Relaxed point defects in Ga4SnSb2Se (I-42m)

Each is one defect in a periodic cell, named by the atoms that it adds and removes. Nearby atoms may have rearranged, and its site needn't be the most stable one. Unless it was free, the lattice is the bulk crystal's, which may come from another functional.

One Se vacancy (Ga24Sb12Se5Sn6, charge -2), loosely relaxed in r2SCAN:
47
Lattice="3.0301 -9.0904 -6.0732 3.0301 9.0904 -6.0732 9.0904 -3.0301 6.0732" pbc="T T T"
Sb 6.064 -2.977 -9.125
Ga 10.562 -1.469 -7.585
Ga 5.039 -0.965 -7.596
Ga 6.994 0.976 -7.576
Ga 4.514 4.424 -7.612
Ga 7.584 -4.449 -7.533
Sn 3.308 -2.723 -6.214
Sn 8.78 2.723 -6.184
Sn 3.042 -9.077 -6.071
Se 6.09 -6.001 -6.064
Se 6.027 5.967 -6.097
Sn 8.878 -2.733 -5.957
Sn 3.303 2.733 -5.938
Ga 13.582 -1.411 -4.668
Ga 7.582 -7.553 -4.607
Ga 4.567 -4.443 -4.623
Ga 10.534 -4.419 -4.574
Ga 5.11 0.956 -4.564
Ga 10.549 1.467 -4.648
Ga 7.519 4.445 -4.612
Ga 4.609 7.526 -4.636
Ga 7.132 -1.004 -4.526
Sb 6.01 -9.048 -3.062
Sb 3.071 -6.066 -3.112
Sb 12.145 -2.967 -3.054
Sb 12.105 2.98 -3.087
Sb 9.089 -6.03 -3.023
Sb 6.092 -3.003 -2.995
Sb 3.074 -0.013 -3.013
Sb 6.019 3.004 -2.972
Sb 9.027 6.012 -3.043
Sb 9.116 -0.012 -2.947
Ga 10.773 -7.433 -1.531
Ga 4.489 -1.595 -1.454
Ga 1.583 1.544 -1.47
Ga 10.62 4.538 -1.513
Ga 7.426 -4.688 -1.442
Ga 10.603 -1.575 -1.397
Ga 7.663 1.603 -1.44
Se 9.142 -8.989 -0.113
Se 9.023 -3.127 0.042
Sn 6.065 -0.006 -0.034
Se 9.14 3.075 0.052
Ga 10.656 -4.561 1.476
Ga 7.551 -1.556 1.495
Ga 10.737 1.438 1.473
Sb 9.131 -0.012 3.017

One Sb vacancy (Ga24Sb11Se6Sn6, charge +3), relaxed in r2SCAN:
47
Lattice="3.0301 -9.0904 -6.0732 3.0301 9.0904 -6.0732 9.0904 -3.0301 6.0732" pbc="T T T"
Sb 6.068 -3.057 -9.114
Ga 7.611 -4.551 -7.591
Ga 4.589 -1.531 -7.594
Ga 10.568 -1.476 -7.58
Ga 4.289 4.828 -7.252
Ga 7.834 1.219 -7.191
Se 6.102 -6.04 -6.125
Sn 9.111 -3.045 -6.072
Se 6.072 -0.111 -6.006
Sn 3.052 2.903 -6.034
Se 6.039 6.132 -6.019
Ga 4.809 -4.272 -4.904
Ga 13.373 -1.742 -4.899
Ga 7.578 -7.533 -4.612
Ga 10.659 -4.567 -4.616
Ga 4.642 1.459 -4.553
Ga 4.495 7.59 -4.554
Ga 7.588 -1.6 -4.52
Ga 10.588 1.457 -4.536
Ga 7.519 4.608 -4.538
Sb 6.027 -9.048 -3.092
Sb 9.117 -6.069 -3.062
Sb 3.044 0.003 -3.052
Sb 12.115 -3.022 -2.986
Sb 9.06 -0.025 -2.991
Sb 6.086 3.023 -3.027
Sb 6.045 -3.08 -2.926
Ga 10.589 -7.653 -1.579
Ga 1.569 1.596 -1.566
Ga 7.649 -4.595 -1.475
Ga 4.497 -1.504 -1.485
Ga 10.543 -1.541 -1.469
Ga 7.595 1.543 -1.461
Ga 10.547 4.557 -1.499
Se 9.043 -9.061 -0.05
Sn 12.003 -6.045 -0.088
Sn 0.09 0.017 -0.099
Se 9.075 -3.045 0.002
Sn 6.05 -0.004 -0.008
Se 9.121 3.033 -0.011
Sn 6.075 -5.972 0.1
Ga 10.618 1.545 1.436
Ga 10.603 -4.478 1.462
Ga 7.577 -1.537 1.455
Sb 9.086 -6.017 2.99
Sb 6.04 -2.987 3.04
Sb 9.109 -0.009 2.959

One Sb vacancy (Ga24Sb11Se6Sn6, charge -3), relaxed in r2SCAN:
47
Lattice="3.0301 -9.0904 -6.0732 3.0301 9.0904 -6.0732 9.0904 -3.0301 6.0732" pbc="T T T"
Sn 5.993 0.186 -11.982
Sb 6.116 -2.994 -9.107
Ga 4.729 3.339 -8.29
Ga 7.265 2.667 -8.24
Ga 7.631 -4.584 -7.615
Ga 10.463 -1.318 -7.581
Ga 4.558 -1.62 -7.411
Sn 3.089 2.942 -6.188
Se 6.185 -6.094 -6.125
Sn 9.064 -2.999 -6.075
Se 6.016 -0.054 -6.02
Se 6.033 6.17 -5.965
Sn 3.123 -3.257 -5.879
Ga 10.504 1.576 -4.657
Ga 7.594 -7.603 -4.577
Ga 10.654 -4.511 -4.588
Ga 7.433 -1.545 -4.578
Ga 4.532 1.397 -4.6
Ga 7.574 4.707 -4.615
Ga 4.61 7.72 -4.531
Ga 4.487 -5.02 -4.323
Ga 13.641 -1.114 -4.35
Sb 9.083 -0.073 -3.074
Sb 6.099 3.014 -3.116
Sb 5.844 -8.735 -2.957
Sb 9.114 -6.024 -3.043
Sb 5.984 -3.078 -3.007
Sb 12.19 -3.09 -2.973
Sb 3.029 -0.07 -2.974
Sb 12.205 2.782 -2.954
Sb 9.071 6.139 -2.958
Ga 10.627 -7.555 -1.489
Ga 7.603 -4.492 -1.459
Ga 10.563 -1.634 -1.463
Ga 7.617 1.511 -1.535
Ga 4.536 -1.566 -1.385
Ga 1.562 1.52 -1.447
Ga 10.708 4.57 -1.436
Se 8.999 -9.012 -0.053
Sn 5.932 -5.966 -0.105
Sn 6.122 -0.007 0.008
Se 9.127 3.048 -0.018
Se 9.127 -3.106 0.074
Ga 10.715 1.554 1.396
Ga 7.637 -1.535 1.511
Ga 10.618 -4.705 1.581
Sb 9.18 0.027 3.011

One Sb vacancy (Ga24Sb11Se6Sn6, charge +1), relaxed in r2SCAN:
47
Lattice="3.0301 -9.0904 -6.0732 3.0301 9.0904 -6.0732 9.0904 -3.0301 6.0732" pbc="T T T"
Sb 6.088 -2.992 -9.101
Sb 8.887 0.225 -9.053
Ga 7.61 -4.546 -7.602
Ga 10.5 -1.405 -7.582
Ga 7.202 1.988 -7.596
Ga 4.966 4.021 -7.603
Ga 4.631 -1.447 -7.537
Se 6.098 -6.042 -6.115
Sn 9.071 -3.002 -6.073
Se 6.057 0.073 -6.059
Sn 3.049 2.996 -6.053
Sn 9.104 3.034 -6.032
Se 6.053 5.97 -6.048
Ga 4.793 -4.284 -4.861
Ga 13.377 -1.75 -4.894
Ga 7.535 -7.573 -4.558
Ga 10.65 -4.524 -4.619
Ga 7.541 -1.482 -4.582
Ga 7.614 4.595 -4.554
Ga 4.606 7.589 -4.566
Ga 4.524 1.455 -4.54
Ga 10.611 1.485 -4.517
Sb 9.11 -6.044 -3.069
Sb 6.072 3.023 -3.055
Sb 12.104 -2.991 -2.956
Sb 3.026 -0.057 -2.993
Sb 9.052 -0.014 -2.985
Sb 12.318 2.784 -2.963
Sb 9.095 6.084 -2.959
Sb 6.066 -3.023 -2.939
Ga 10.607 -7.618 -1.585
Ga 7.629 -4.574 -1.452
Ga 7.541 1.525 -1.46
Ga 1.554 1.574 -1.542
Ga 10.661 4.426 -1.519
Ga 4.466 -1.583 -1.399
Ga 10.523 -1.519 -1.398
Sn 12.03 -6.015 -0.084
Sn 0.093 -0.038 -0.087
Se 9.044 -9.058 -0.043
Sn 6.025 -0.026 0.033
Se 9.104 3.037 -0.004
Se 9.083 -3.075 0.059
Ga 10.642 1.592 1.45
Ga 10.566 -4.585 1.55
Ga 7.57 -1.555 1.495
Sb 9.131 0.002 2.964

One Sb vacancy (Ga24Sb11Se6Sn6, charge -1), relaxed in r2SCAN:
47
Lattice="3.0301 -9.0904 -6.0732 3.0301 9.0904 -6.0732 9.0904 -3.0301 6.0732" pbc="T T T"
Sb 6.118 -2.991 -9.071
Ga 4.998 3.971 -7.665
Ga 4.598 -1.421 -7.551
Ga 7.193 1.991 -7.55
Ga 7.579 -4.589 -7.537
Ga 10.552 -1.362 -7.515
Se 5.982 -6.054 -6.098
Sn 9.078 -3.001 -6.052
Sn 3.052 2.989 -6.092
Se 6.065 0.019 -6.025
Sn 9.124 3.042 -6.019
Se 6.065 5.971 -6.031
Ga 7.509 -7.506 -4.648
Ga 3.891 -4.942 -4.563
Ga 10.79 -4.392 -4.597
Ga 14.212 -1.033 -4.573
Ga 4.52 1.433 -4.563
Ga 10.613 1.425 -4.559
Ga 7.391 -1.66 -4.534
Ga 7.617 4.598 -4.532
Ga 4.653 7.606 -4.537
Sb 9.133 -5.959 -3.156
Sb 5.755 -3.3 -3.089
Sb 12.402 -2.766 -3.097
Sb 5.926 -8.823 -2.956
Sb 3.007 -0.103 -3.049
Sb 9.02 -0.114 -3.026
Sb 12.276 2.811 -2.966
Sb 6.058 3.007 -3.043
Sb 9.105 6.116 -2.954
Ga 10.558 -7.532 -1.596
Ga 7.538 -4.558 -1.552
Ga 4.485 -1.648 -1.467
Ga 10.62 -1.571 -1.5
Ga 1.571 1.508 -1.549
Ga 7.568 1.487 -1.49
Ga 10.684 4.495 -1.455
Sn 12.059 -6.016 -0.078
Se 9.149 -9.026 -0.011
Se 9.043 -3.047 -0.037
Sn 0.095 0.002 0.007
Sn 5.995 -0.031 -0.014
Se 9.123 3.045 -0.012
Ga 10.503 -4.591 1.459
Ga 7.58 -1.512 1.468
Ga 10.672 1.582 1.47
Sb 9.123 0.016 2.993

One Sb vacancy (Ga24Sb11Se6Sn6, charge +2, atomic moments summing to 0.4 μB), loosely relaxed in r2SCAN:
47
Lattice="3.0301 -9.0904 -6.0732 3.0301 9.0904 -6.0732 9.0904 -3.0301 6.0732" pbc="T T T"
Sb 6.088 -3.051 -9.111
Ga 7.59 -4.576 -7.568
Ga 4.615 -1.543 -7.556
Ga 10.556 -1.476 -7.577
Ga 4.556 4.616 -7.479
Ga 7.682 1.394 -7.35
Se 6.066 -6.037 -6.093
Sn 9.099 -3.047 -6.072
Sn 3.093 2.96 -6.072
Se 6.087 -0.071 -6.019
Sn 9.095 3.11 -5.983
Se 6.042 6.109 -6.033
Ga 13.376 -1.734 -4.867
Ga 4.655 -4.398 -4.743
Ga 7.565 -7.532 -4.607
Ga 10.659 -4.562 -4.613
Ga 4.618 1.464 -4.568
Ga 4.523 7.589 -4.57
Ga 7.572 -1.589 -4.535
Ga 10.581 1.464 -4.542
Ga 7.528 4.62 -4.543
Sb 6.017 -9.03 -3.074
Sb 9.102 -6.053 -3.058
Sb 12.121 -3.04 -2.965
Sb 3.041 -0.002 -3.039
Sb 9.064 -0.027 -2.998
Sb 6.079 3.023 -3.033
Sb 6.032 -3.064 -2.934
Ga 10.578 -7.629 -1.566
Ga 1.565 1.598 -1.554
Ga 7.629 -4.567 -1.465
Ga 4.498 -1.511 -1.458
Ga 10.564 -1.522 -1.456
Ga 7.598 1.544 -1.472
Ga 10.573 4.541 -1.511
Sn 12.009 -6.05 -0.06
Sn 0.079 0.017 -0.089
Se 9.036 -9.07 -0.035
Se 9.084 -3.031 0.009
Sn 6.055 0.012 -0.003
Se 9.129 3.037 -0.015
Ga 10.64 1.55 1.427
Ga 10.582 -4.494 1.479
Ga 7.585 -1.519 1.465
Sb 9.114 -6.072 3.017
Sb 9.116 0.016 2.971
Sb 6.05 -2.978 3.05

One Sb vacancy (Ga24Sb11Se6Sn6, charge -2, atomic moments summing to 0.6 μB), loosely relaxed in r2SCAN:
47
Lattice="3.0301 -9.0904 -6.0732 3.0301 9.0904 -6.0732 9.0904 -3.0301 6.0732" pbc="T T T"
Ga 5.531 1.72 -9.905
Sb 6.16 -3.037 -9.06
Ga 7.122 1.548 -7.803
Ga 4.811 4.632 -7.795
Ga 7.661 -4.664 -7.581
Ga 10.576 -1.338 -7.554
Ga 4.559 -1.649 -7.415
Sn 8.888 2.945 -6.253
Se 6.123 -6.039 -6.168
Sn 3.217 3.078 -6.248
Sn 9.142 -3.038 -6.11
Sn 3.102 -8.975 -5.967
Se 6.069 -0.142 -6.002
Ga 7.595 -7.466 -4.717
Ga 10.495 1.441 -4.732
Ga 10.817 -4.424 -4.601
Ga 7.42 -1.762 -4.554
Ga 4.564 1.442 -4.647
Ga 7.618 4.59 -4.636
Ga 4.648 7.621 -4.548
Ga 3.296 -4.717 -3.762
Sb 6.075 -8.908 -3.055
Sb 9.157 -5.962 -3.145
Sb 5.71 -3.314 -3.106
Sb 9.054 -0.154 -3.099
Sb 2.988 -0.038 -3.082
Sb 6.127 2.979 -3.114
Sb 11.969 3.033 -3.079
Sb 12.432 -2.945 -2.99
Ga 7.484 -4.601 -1.582
Ga 10.524 -7.573 -1.549
Ga 4.571 -1.531 -1.532
Ga 10.688 -1.547 -1.542
Ga 7.664 1.491 -1.543
Ga 1.612 1.556 -1.482
Ga 10.603 4.661 -1.422
Se 9.035 -3.022 -0.081
Se 9.086 -9.042 -0.046
Se 3.06 -2.952 0.039
Sn 6.094 0.011 -0.041
Se 9.166 3.032 -0.017
Sn 12.005 -6.191 0.109
Ga 10.455 -4.527 1.435
Ga 10.754 1.53 1.434
Ga 7.613 -1.506 1.474
Sb 9.158 0.028 3.001
Sb 6.029 -2.951 3.063

One Sn vacancy (Ga24Sb12Se6Sn5, charge +4), relaxed in r2SCAN:
47
Lattice="3.0301 -9.0904 -6.0732 3.0301 9.0904 -6.0732 9.0904 -3.0301 6.0732" pbc="T T T"
Sb 5.974 -3.068 -9.114
Ga 7.558 -4.574 -7.581
Ga 4.581 -1.439 -7.556
Ga 10.574 -1.511 -7.538
Ga 7.514 1.462 -7.53
Ga 4.54 4.501 -7.521
Sn 9.035 -3.02 -6.078
Sn 3.036 -2.95 -6.071
Se 6.053 -0.008 -6.077
Se 6.105 -6 -5.979
Ga 7.648 -7.548 -4.6
Ga 10.554 -4.566 -4.645
Ga 4.556 -4.453 -4.597
Ga 7.528 -1.501 -4.591
Ga 4.561 1.473 -4.6
Ga 10.582 1.502 -4.594
Ga 7.552 4.527 -4.578
Ga 13.234 -1.09 -4.283
Ga 4.953 7.155 -4.248
Sb 12.086 -3.084 -3.081
Sb 9.076 -0.019 -3.061
Sb 6.091 -9.021 -3.046
Sb 3.096 -6.02 -3.046
Sb 9.09 -6.034 -3.011
Sb 6.069 -3.021 -3.007
Sb 3.061 -0.05 -2.987
Sb 6.038 3.008 -3.04
Ga 1.96 1.967 -1.791
Ga 10.204 4.127 -1.811
Ga 10.611 -7.499 -1.464
Ga 7.594 -4.514 -1.476
Ga 10.558 -1.544 -1.522
Ga 7.57 1.494 -1.533
Ga 4.6 -1.528 -1.437
Se 9.057 -9.032 -0.06
Sn 6.049 -6.059 -0.032
Se 3.061 -3.073 -0.038
Se 9.105 -3.043 -0.003
Sn 12.107 -0.083 -0.022
Sn 6.116 -0.019 0.038
Se 9.044 2.971 0.02
Ga 10.601 1.463 1.424
Ga 10.574 -4.476 1.474
Ga 7.663 -1.579 1.459
Sb 9.155 -6.098 3.025
Sb 6.041 -2.976 3.032
Sb 9.038 0.029 3.064

One Sn vacancy (Ga24Sb12Se6Sn5, charge -4), loosely relaxed in r2SCAN:
47
Lattice="3.0301 -9.0904 -6.0732 3.0301 9.0904 -6.0732 9.0904 -3.0301 6.0732" pbc="T T T"
Sb 6.051 -3.026 -9.202
Sb 8.954 -0.1 -9.213
Sb 5.976 2.912 -9.216
Ga 10.671 -1.554 -7.718
Ga 4.504 4.608 -7.724
Ga 7.522 -4.557 -7.6
Ga 4.507 -1.556 -7.627
Ga 7.569 1.511 -7.612
Se 6.041 -6.09 -6.097
Sn 9.103 -3.034 -6.139
Se 6.041 -0.016 -6.11
Se 12.085 -0.036 -6.122
Sn 9.046 3.003 -6.006
Ga 13.756 -1.756 -4.954
Ga 4.3 7.703 -4.964
Ga 7.487 -7.617 -4.59
Ga 4.533 -4.622 -4.607
Ga 10.58 -4.631 -4.613
Ga 7.582 -1.505 -4.622
Ga 4.542 1.53 -4.609
Ga 10.754 1.638 -4.496
Ga 7.687 4.703 -4.482
Sb 6.043 -3.049 -3.065
Sb 12.116 -3.036 -3.12
Sb 3.008 0.013 -3.07
Sb 9.036 -6.109 -3.038
Sb 9.092 0.035 -3.041
Sb 6.086 3.04 -3.041
Sb 11.962 3.334 -2.779
Sb 9.386 5.86 -2.735
Ga 10.559 -7.663 -1.514
Ga 7.54 -4.577 -1.473
Ga 4.472 -1.554 -1.525
Ga 10.58 -1.561 -1.523
Ga 1.349 1.321 -1.371
Ga 7.563 1.507 -1.416
Ga 11.762 5.701 -0.564
Se 2.997 -3.058 -0.067
Sn 12.103 0.028 -0.058
Sn 12.078 -6.107 -0.015
Se 9.067 -3.065 -0.012
Sn 6.008 -0.069 0.011
Se 9.023 2.987 0.05
Ga 10.553 -4.623 1.535
Ga 10.501 1.505 1.467
Ga 7.474 -1.604 1.571
Sb 9.08 -0.068 3.037

One Sn vacancy (Ga24Sb12Se6Sn5, charge +2), relaxed in r2SCAN:
47
Lattice="3.0301 -9.0904 -6.0732 3.0301 9.0904 -6.0732 9.0904 -3.0301 6.0732" pbc="T T T"
Sb 8.951 -0.109 -9.269
Sb 6.161 -2.909 -9.21
Ga 7.568 -4.512 -7.633
Ga 4.641 -1.534 -7.579
Ga 10.495 -1.513 -7.624
Ga 7.633 1.409 -7.574
Ga 4.644 4.521 -7.468
Sn 3.059 -2.971 -6.055
Sn 9.048 -3.024 -6.069
Se 6.067 -0.01 -6.073
Sn 9.078 3.033 -6.08
Se 6.133 -6.009 -5.984
Sn 3.034 3.007 -6.046
Se 6.065 6.063 -6.048
Ga 4.163 7.886 -5.127
Ga 10.554 -4.583 -4.619
Ga 4.565 -4.502 -4.582
Ga 7.522 -1.509 -4.586
Ga 4.582 1.479 -4.588
Ga 10.592 1.492 -4.569
Ga 7.544 4.556 -4.581
Ga 7.572 -7.627 -4.492
Ga 13.259 -1.146 -4.29
Sb 3.109 -6.066 -3.029
Sb 9.103 -6.087 -3
Sb 6.085 -3.051 -2.994
Sb 12.103 -3.117 -3.045
Sb 3.106 -0.082 -2.961
Sb 9.085 -0.04 -3.032
Sb 6.07 3.012 -3.016
Ga 1.927 1.852 -1.689
Ga 10.304 4.168 -1.717
Ga 7.623 -4.551 -1.462
Ga 10.608 -1.535 -1.481
Ga 7.584 1.479 -1.494
Ga 10.623 -7.54 -1.426
Ga 4.589 -1.621 -1.384
Se 9.047 -9.082 -0.056
Se 9.126 -3.045 0.023
Sn 6.082 -0.019 0.063
Se 9.076 2.967 0.056
Ga 10.598 -4.495 1.502
Ga 7.666 -1.558 1.479
Ga 10.678 1.526 1.575
Sb 9.189 -6.129 3.055
Sb 6.07 -2.991 3.059
Sb 9.074 -0.003 3.114

One Sn vacancy (Ga24Sb12Se6Sn5, charge -2), loosely relaxed in r2SCAN:
47
Lattice="3.0301 -9.0904 -6.0732 3.0301 9.0904 -6.0732 9.0904 -3.0301 6.0732" pbc="T T T"
Sb 5.992 -3.095 -9.194
Sb 9.002 -0.069 -9.18
Sb 6.008 2.935 -9.204
Ga 10.629 -1.565 -7.686
Ga 4.509 4.558 -7.703
Ga 7.53 -4.573 -7.618
Ga 4.524 -1.534 -7.641
Ga 7.551 1.486 -7.588
Se 6.029 -6.103 -6.138
Sn 9.08 -3.053 -6.13
Se 6.031 -0.032 -6.125
Se 12.072 -0.014 -6.093
Sn 9.05 3.017 -6.039
Ga 3.232 -8.897 -5.922
Ga 10.555 -4.681 -4.652
Ga 4.515 -4.609 -4.651
Ga 13.563 -1.624 -4.745
Ga 4.442 7.506 -4.733
Ga 7.503 -7.627 -4.633
Ga 7.561 -1.523 -4.63
Ga 4.524 1.507 -4.636
Ga 10.671 1.607 -4.482
Ga 7.605 4.64 -4.524
Sb 6.033 -3.074 -3.084
Sb 12.047 -3.085 -3.11
Sb 2.996 -0.044 -3.122
Sb 6.054 3.018 -3.067
Sb 9.02 -6.13 -3.048
Sb 9.067 0.007 -3.048
Sb 9.235 5.914 -2.871
Sb 12.027 3.22 -2.85
Ga 4.493 -1.551 -1.554
Ga 10.559 -7.666 -1.527
Ga 7.55 -4.571 -1.495
Ga 10.553 -1.571 -1.519
Ga 1.477 1.449 -1.535
Ga 7.582 1.541 -1.454
Sn 12.087 -6.099 -0.068
Se 3.016 -3.066 -0.066
Sn 6.022 -0.04 -0.052
Sn 12.091 0 -0.071
Se 9.05 -3.073 -0.033
Se 9.044 2.999 0.017
Ga 10.465 1.472 1.409
Ga 10.53 -4.66 1.468
Ga 7.436 -1.618 1.488
Sb 9.025 -0.087 2.985

One Sn vacancy (Ga24Sb12Se6Sn5, charge -3, atomic moments summing to 0.5 μB), loosely relaxed in r2SCAN:
47
Lattice="3.0301 -9.0904 -6.0732 3.0301 9.0904 -6.0732 9.0904 -3.0301 6.0732" pbc="T T T"
Sb 6.015 -3.065 -9.201
Sb 8.971 -0.09 -9.197
Sb 5.982 2.91 -9.23
Ga 10.651 -1.546 -7.689
Ga 4.517 4.587 -7.712
Ga 7.516 -4.566 -7.606
Ga 4.507 -1.547 -7.636
Ga 7.561 1.504 -7.6
Se 6.021 -6.111 -6.139
Sn 9.086 -3.044 -6.133
Se 6.04 -0.023 -6.125
Se 12.075 -0.011 -6.09
Se 6.054 6.019 -6.119
Sn 9.053 3.018 -6.013
Ga 13.642 -1.713 -4.876
Ga 4.369 7.588 -4.843
Ga 7.482 -7.631 -4.614
Ga 10.555 -4.667 -4.637
Ga 4.516 -4.628 -4.644
Ga 7.569 -1.514 -4.622
Ga 4.56 1.532 -4.639
Ga 7.672 4.672 -4.467
Ga 10.706 1.668 -4.422
Sb 6.031 -3.071 -3.079
Sb 12.074 -3.07 -3.125
Sb 3.029 -0.006 -3.117
Sb 9.016 -6.128 -3.046
Sb 9.074 0.02 -3.03
Sb 6.074 3.033 -3.043
Sb 9.339 5.906 -2.769
Sb 12.008 3.345 -2.736
Ga 10.552 -7.67 -1.522
Ga 7.547 -4.572 -1.483
Ga 4.477 -1.563 -1.539
Ga 10.574 -1.567 -1.521
Ga 1.425 1.391 -1.511
Ga 7.566 1.519 -1.424
Sn 12.101 0.018 -0.066
Sn 12.071 -6.105 -0.043
Se 9.068 -3.076 -0.026
Sn 6.005 -0.065 -0.019
Se 9.03 2.998 0.024
Ga 10.479 1.498 1.424
Ga 10.544 -4.642 1.517
Ga 7.464 -1.617 1.524
Sb 9.053 -0.067 2.995
Ga 9.006 -3.158 5.793

One Sn vacancy (Ga24Sb12Se6Sn5, charge -1, atomic moments summing to 0.5 μB), relaxed in r2SCAN:
47
Lattice="3.0301 -9.0904 -6.0732 3.0301 9.0904 -6.0732 9.0904 -3.0301 6.0732" pbc="T T T"
Sb 5.986 -3.086 -9.179
Sb 9.019 -0.097 -9.188
Sb 5.977 2.967 -9.193
Ga 7.521 -4.571 -7.615
Ga 10.639 -1.598 -7.615
Ga 4.52 -1.521 -7.629
Ga 7.542 1.477 -7.604
Ga 4.467 4.578 -7.629
Se 6.022 -6.098 -6.124
Sn 9.068 -3.082 -6.103
Se 6.031 -0.029 -6.124
Se 12.085 -0.026 -6.087
Sn 9.053 3.006 -6.086
Ga 3.24 -8.882 -5.911
Ga 13.563 -1.619 -4.719
Ga 4.439 7.495 -4.728
Ga 7.501 -7.623 -4.628
Ga 10.565 -4.696 -4.645
Ga 4.516 -4.608 -4.64
Ga 7.554 -1.519 -4.629
Ga 4.543 1.503 -4.633
Ga 10.623 1.563 -4.532
Ga 7.601 4.569 -4.54
Sb 6.028 -3.068 -3.086
Sb 12.047 -3.091 -3.112
Sb 3.001 -0.029 -3.107
Sb 9.018 -6.131 -3.048
Sb 9.059 0.001 -3.045
Sb 6.051 3.006 -3.045
Sb 9.252 5.93 -2.951
Ga 4.486 -1.565 -1.55
Ga 10.547 -7.661 -1.528
Ga 7.553 -4.559 -1.511
Ga 10.57 -1.559 -1.537
Ga 1.478 1.459 -1.523
Ga 7.594 1.535 -1.441
Sn 12.086 -6.108 -0.069
Se 9.061 -3.054 -0.057
Sn 6.008 -0.04 -0.054
Se 3.023 -3.066 -0.045
Sn 12.069 -0.01 -0.034
Se 9.056 3 0.015
Ga 10.548 -4.587 1.435
Ga 10.464 1.49 1.428
Ga 7.502 -1.591 1.457
Sb 9.036 -0.073 3
Sb 8.992 -5.878 3.11

One Ga vacancy (Ga23Sb12Se6Sn6, charge -3), loosely relaxed in r2SCAN:
47
Lattice="3.0301 -9.0904 -6.0732 3.0301 9.0904 -6.0732 9.0904 -3.0301 6.0732" pbc="T T T"
Sn 6.057 0.004 -12.057
Sb 6.087 -2.976 -9.083
Sb 8.973 0.249 -8.878
Sb 6.306 2.884 -8.847
Ga 10.601 -1.435 -7.673
Ga 4.619 4.526 -7.666
Ga 7.572 -4.563 -7.56
Ga 4.576 -1.483 -7.466
Sn 8.825 2.753 -6.501
Se 6.064 -6.062 -6.057
Sn 9.101 -2.982 -6.103
Sn 3.062 3.047 -6.099
Sn 3.024 -3.06 -6.045
Se 6.034 -0.001 -6.01
Ga 10.515 1.59 -4.771
Ga 7.649 4.448 -4.774
Ga 10.631 -4.505 -4.587
Ga 7.499 -1.49 -4.606
Ga 4.549 1.448 -4.599
Ga 7.534 -7.624 -4.522
Ga 4.478 -4.61 -4.497
Ga 13.741 -1.362 -4.48
Ga 4.699 7.68 -4.491
Sb 9.101 -6.03 -3.054
Sb 9.098 0.013 -3.082
Sb 6.066 3.039 -3.076
Sb 12.059 3.001 -3.07
Sb 9.069 6.004 -3.075
Sb 6.071 -3.049 -3.026
Sb 12.173 -3.005 -3.019
Sb 3.012 -0.012 -3.003
Ga 10.575 -7.577 -1.497
Ga 4.537 -1.559 -1.478
Ga 10.598 -1.506 -1.506
Ga 7.581 1.521 -1.515
Ga 10.623 4.564 -1.478
Ga 7.546 -4.593 -1.417
Ga 1.513 1.519 -1.445
Se 9.102 -9.093 -0.025
Se 3.02 -3.032 -0.013
Se 9.111 -3.021 0.005
Sn 6.05 0.002 0.01
Se 9.102 3.04 -0.001
Ga 10.576 -4.551 1.504
Ga 7.585 -1.542 1.49
Ga 10.641 1.55 1.489
Sb 9.104 0.008 3.037

One Ga vacancy (Ga23Sb12Se6Sn6, charge -2, atomic moments summing to 0.6 μB), loosely relaxed in r2SCAN:
47
Lattice="3.0301 -9.0904 -6.0732 3.0301 9.0904 -6.0732 9.0904 -3.0301 6.0732" pbc="T T T"
Sb 6.074 -2.972 -9.064
Sb 6.275 2.856 -8.944
Ga 7.585 -4.552 -7.565
Ga 10.587 -1.454 -7.621
Ga 4.647 4.497 -7.645
Ga 4.572 -1.465 -7.45
Sn 8.893 2.735 -6.462
Se 6.068 -6.039 -6.067
Sn 9.082 -2.984 -6.072
Sn 3.071 3.032 -6.09
Sn 15.121 -2.998 -6.021
Se 6.038 -0.002 -6.005
Se 6.039 6.069 -6.049
Ga 7.584 4.426 -4.759
Ga 10.555 1.574 -4.735
Ga 7.566 -7.559 -4.566
Ga 10.66 -4.49 -4.588
Ga 7.482 -1.479 -4.592
Ga 4.543 1.422 -4.595
Ga 4.482 -4.594 -4.513
Ga 13.698 -1.383 -4.508
Ga 4.616 7.715 -4.464
Sb 9.13 -6.018 -3.067
Sb 9.106 0.003 -3.082
Sb 6.051 3.01 -3.067
Sb 9.056 5.999 -3.123
Sb 6.065 -3.058 -3.015
Sb 12.175 -2.993 -3.006
Sb 3.005 -0.02 -2.993
Sb 12.087 2.99 -3.042
Sb 6.022 -8.801 -2.829
Ga 10.574 -7.585 -1.497
Ga 4.517 -1.573 -1.469
Ga 10.588 -1.512 -1.493
Ga 1.523 1.534 -1.456
Ga 7.597 1.516 -1.518
Ga 10.616 4.551 -1.49
Ga 7.561 -4.6 -1.437
Se 9.094 -9.1 -0.044
Sn 12.104 -6.082 0.021
Se 9.097 -3.035 0.017
Sn 6.051 -0.005 -0.011
Se 9.104 3.042 0
Ga 10.572 -4.552 1.511
Ga 7.596 -1.532 1.479
Ga 10.653 1.554 1.479
Sb 9.107 0.015 3.035
